Relaxed structures: amorphous Hf67Ti23Al10 oxide

A learned potential made each cell by melting and quenching, and DFT then relaxed it at 0 K.

A cell of the glass, with its volume free (Al2Hf23O65Ti8), relaxed in r2SCAN+rVV10:
98
Lattice="10.4657 0 0 0 10.4657 0 0 0 10.4657" pbc="T T T"
O 0.969 10.348 0.005
O 9.46 1.839 0.057
Ti 6.019 5.818 0.252
O 6.51 8.479 0.308
O 5.638 1.641 0.358
O 5.123 4.115 0.54
O 4.665 6.799 0.672
O 2.211 4.875 1.03
Ti 9.115 5.725 0.953
O 7.389 0.168 1.31
Hf 2.456 0.207 1.362
O 7.426 6.423 1.357
O 9.741 7.471 1.569
Hf 8.022 8.641 1.557
Hf 2.955 6.847 1.726
O 1.674 8.537 1.651
O 7.622 2.63 1.822
Hf 3.547 3.524 1.961
Hf 9.257 1.26 2.08
O 0.954 1.468 2.076
O 3.866 1.494 2.127
Hf 5.966 1.444 2.519
O 9.479 4.945 2.465
O 9.65 9.797 2.463
O 3.889 5.341 2.867
O 4.107 7.948 3.169
O 5.272 3.187 3.312
O 7.035 8.544 3.347
O 2.224 10.164 3.346
O 1.592 6.583 3.401
Hf 0.602 8.656 3.546
O 2.238 3.45 3.55
O 9.806 2.274 3.687
Al 5.724 7.395 3.72
O 5.232 10.42 3.754
O 7.621 0.95 3.911
Al 8.566 5.28 3.921
O 6.787 5.961 3.981
Hf 1.234 1.637 4.135
Ti 2.498 5.195 4.198
O 7.885 3.784 4.461
O 9.417 7.868 4.484
Hf 3.64 9.433 4.744
Hf 5.937 4.253 4.892
O 0.219 0.04 5.032
Hf 6.812 9.886 4.969
O 1.838 8.516 5.233
O 2.915 0.989 5.294
O 4.143 5.239 5.347
Hf 8.705 2.207 5.392
O 9.591 5.534 5.37
O 5.352 8.16 5.354
O 1.723 4.699 5.79
O 0.205 2.658 5.918
O 6.457 2.642 6.019
Ti 9.121 7.258 6.129
O 5.406 0.307 6.248
O 7.925 0.513 6.474
O 6.541 5.391 6.644
O 7.583 8.343 6.662
Hf 1.162 9.828 6.78
Ti 3.593 1.144 6.986
Hf 0.014 4.426 6.975
O 10.043 8.503 7.027
O 3.276 9.554 6.977
Hf 3.187 5.021 7.165
Hf 5.858 7.282 7.242
O 3.862 3.006 7.28
O 8.646 3.391 7.289
Ti 6.407 1.452 7.368
O 3.927 6.869 7.596
O 9.016 5.916 7.744
O 2.004 1.065 7.853
O 1.413 5.754 7.902
O 10.144 0.479 8.029
Ti 7.643 4.78 8.112
Hf 8.665 9.691 8.113
O 4.816 1.016 8.516
O 5.446 8.828 8.462
O 6.362 3.105 8.645
O 1.423 8.77 8.564
Hf 3.361 8.415 8.824
O 0.635 3.615 8.931
O 7.357 0.623 8.972
O 6.381 6.162 8.953
O 3.361 4.619 9.143
Hf 0.763 1.602 9.424
Hf 4.384 2.869 9.438
Ti 1.557 5.143 9.724
O 9.075 8.863 9.87
O 8.057 4.485 10.09
O 10.458 6.111 10.136
O 2.341 7.104 10.144
Hf 5.784 10.117 10.086
Hf 7.55 2.48 10.322
O 2.688 2.113 10.382
Hf 0.512 8.25 10.396
O 3.789 9.682 10.458

A cell of the glass, with its volume free (Al4Hf23O66Ti7), relaxed in r2SCAN+rVV10:
100
Lattice="10.4187 0 0 0 10.4187 0 0 0 10.4187" pbc="T T T"
Hf 6.758 5.201 0.298
O 2.948 6.404 0.34
Hf 9.99 5.366 0.463
O 9.827 9.322 0.493
O 3.15 3.873 0.585
O 5.598 6.908 0.568
O 1.899 8.899 0.608
Al 8.109 9.525 0.719
Hf 4.798 2.844 0.919
Hf 1.513 2.713 0.996
O 6.942 3.058 0.991
O 7.996 0.846 1.09
Hf 3.666 10.118 1.177
Al 4.166 6.393 1.716
O 3.284 1.724 1.801
O 5.255 4.868 1.779
O 0.796 4.45 1.881
O 8.064 5.445 1.867
O 5.54 0.057 2
O 10.168 6.867 1.973
O 7.673 8.392 1.99
Ti 0.603 8.588 1.981
O 4.338 8.1 2.381
Ti 7.029 1.606 2.645
O 0.878 1.925 2.766
O 5.385 2.55 2.92
O 1.68 7.722 3.145
O 2.993 9.995 3.141
Hf 6.108 8.921 3.171
O 9.997 9.463 3.19
O 3.265 5.854 3.262
Hf 8.486 6.928 3.329
Hf 6.379 4.429 3.47
Hf 1.084 5.731 3.453
O 7.82 2.982 3.561
O 6.238 6.696 3.582
O 7.361 0.207 3.746
Hf 3.522 1.394 3.809
O 2.746 3.272 4.051
Hf 3.348 7.762 4.336
O 10.361 4.121 4.405
Ti 0.838 2.474 4.474
O 10.085 6.814 4.633
O 7.844 5.429 4.7
O 7.735 8.289 4.736
Hf 9.04 10.085 4.788
O 5.02 0.933 4.94
O 5.135 8.767 4.986
O 9.706 1.557 5.079
O 1.991 0.93 5.211
O 5.432 4.166 5.183
O 1.898 6.021 5.33
Hf 3.381 4.634 5.484
O 4.431 6.514 5.62
Hf 6.382 6.832 5.721
Hf 8.795 3.919 5.752
O 2.158 8.422 5.848
O 1.738 3.505 6.248
O 10.326 9.346 6.157
O 7.33 2.591 6.268
Ti 1.618 10.117 6.51
Hf 5.377 10.262 6.45
Hf 0.592 7.132 6.552
O 7.551 10.405 6.589
O 7.318 5.135 7.102
O 9.971 5.161 7.116
O 4.15 4.459 7.328
O 8.892 7.525 7.268
O 6.295 8.344 7.342
O 3.518 10.029 7.288
Al 8.244 1.466 7.404
O 9.498 2.679 7.387
Hf 5.929 3.53 7.438
O 5.076 1.652 7.506
O 1.297 1.073 7.87
Hf 0.815 3.353 7.941
Ti 8.067 9.022 7.918
O 1.943 6.293 8.095
Al 8.66 5.955 8.229
O 1.193 8.908 8.34
O 9.11 0.139 8.454
Hf 3.427 1.182 8.632
O 4.366 6.791 8.621
O 2.739 3.005 8.672
O 7.313 2.136 8.807
Hf 3.265 4.941 9.19
O 7.19 6.474 9.198
Hf 2.658 7.837 9.321
Ti 5.719 7.741 9.363
O 5.357 4.124 9.538
O 9.821 6.643 9.483
O 7.259 9.105 9.625
Hf 0.454 10.382 9.554
O 0.973 4.332 9.758
O 8.549 4.288 9.876
O 4.273 9.037 9.85
O 4.686 1.215 10.183
O 2.146 0.822 10.318
O 10.205 1.981 10.289
Ti 8.291 2.344 10.273

A cell of the glass, with its volume free (Al2Hf23O65Ti8), relaxed in r2SCAN+rVV10:
98
Lattice="10.5916 0 0 0 10.5916 0 0 0 10.5916" pbc="T T T"
Hf 8.147 2.722 0.09
O 5.806 8.117 0.139
Hf 3.837 8.648 0.103
Ti 10.004 8.067 0.196
Hf 1.135 0.056 0.264
O 3.367 2.548 0.504
O 8.08 0.768 0.636
O 9.322 4.344 0.631
O 0.574 2.015 0.66
O 1.418 4.421 0.737
Ti 6.1 0.492 0.892
Hf 5.007 3.535 0.927
Al 7.182 8.095 1.235
O 6.98 3.92 1.443
Hf 2.245 6.079 1.487
O 0.73 7.415 1.515
O 10.344 9.822 1.497
O 2.61 10.034 1.505
O 8.811 7.3 1.627
Ti 0.134 3.516 1.777
O 4.14 5.139 1.838
O 3.659 7.8 1.986
O 7.042 9.701 1.999
O 5.428 1.63 2.209
O 6.5 6.717 2.268
O 9.121 2.336 2.424
Hf 8.147 5.348 2.393
Hf 8.852 0.119 2.51
O 10.242 5.076 2.893
Ti 4.81 6.509 3.037
O 1.259 3.091 3.332
Hf 10.286 7.502 3.329
Hf 3.113 9.434 3.387
O 2.221 5.924 3.537
O 1.4 8.545 3.935
O 9.389 9.163 3.948
O 2.901 0.858 3.995
O 4.986 9.967 4.126
O 7.837 4.409 4.153
O 8.533 6.706 4.152
O 7.967 0.545 4.27
O 10.43 1.028 4.259
Hf 4.986 1.392 4.263
O 5.24 5.426 4.313
O 4.022 7.656 4.428
Al 1.451 1.695 4.455
Hf 8.674 2.507 4.472
O 6.631 2.476 4.62
Hf 1.121 4.603 4.707
O 0.284 6.502 5.052
O 4.188 3.087 5.158
Hf 2.249 7.311 5.352
O 9.915 3.97 5.491
Hf 6.064 4.151 5.483
Ti 8.909 5.635 5.611
Hf 9.314 10.306 5.633
O 2.911 9.334 5.783
O 1.587 2.692 6.018
O 2.419 5.339 6.143
Ti 4.846 9.548 6.06
O 5.49 0.721 6.227
O 8.943 1.653 6.351
O 7.403 5.06 6.627
O 0.501 0.077 6.671
O 6.076 8.478 6.728
Hf 3.45 3.614 6.979
O 9.598 6.197 7.191
O 4.712 5.346 7.275
O 5.668 3.098 7.407
O 1.971 7.716 7.416
O 8.685 9.527 7.416
Hf 10.529 2.028 7.524
Hf 2.06 9.809 7.687
O 4.015 10.263 7.784
Hf 5.279 1.196 8.314
O 3.495 2.207 8.407
Hf 3.174 6.393 8.357
Ti 6.258 4.798 8.45
O 0.032 3.697 8.621
O 2.508 4.526 8.653
O 4.51 7.84 8.729
Hf 6.494 8.21 8.73
O 1.287 1.155 8.91
Hf 9.323 5.283 8.867
O 7.314 6.347 8.885
O 6.712 10.333 8.896
O 9.125 1.445 9.01
O 7.809 3.839 9.031
Ti 8.654 10.259 9.072
O 2.28 9.409 9.64
O 10.397 9.564 9.616
Hf 1.981 2.97 9.815
O 5.17 4.656 9.85
O 10.349 6.682 9.79
O 6.14 2.089 10.244
O 8.181 8.609 10.205
O 2.828 6.796 10.294
O 4.716 10.538 10.528
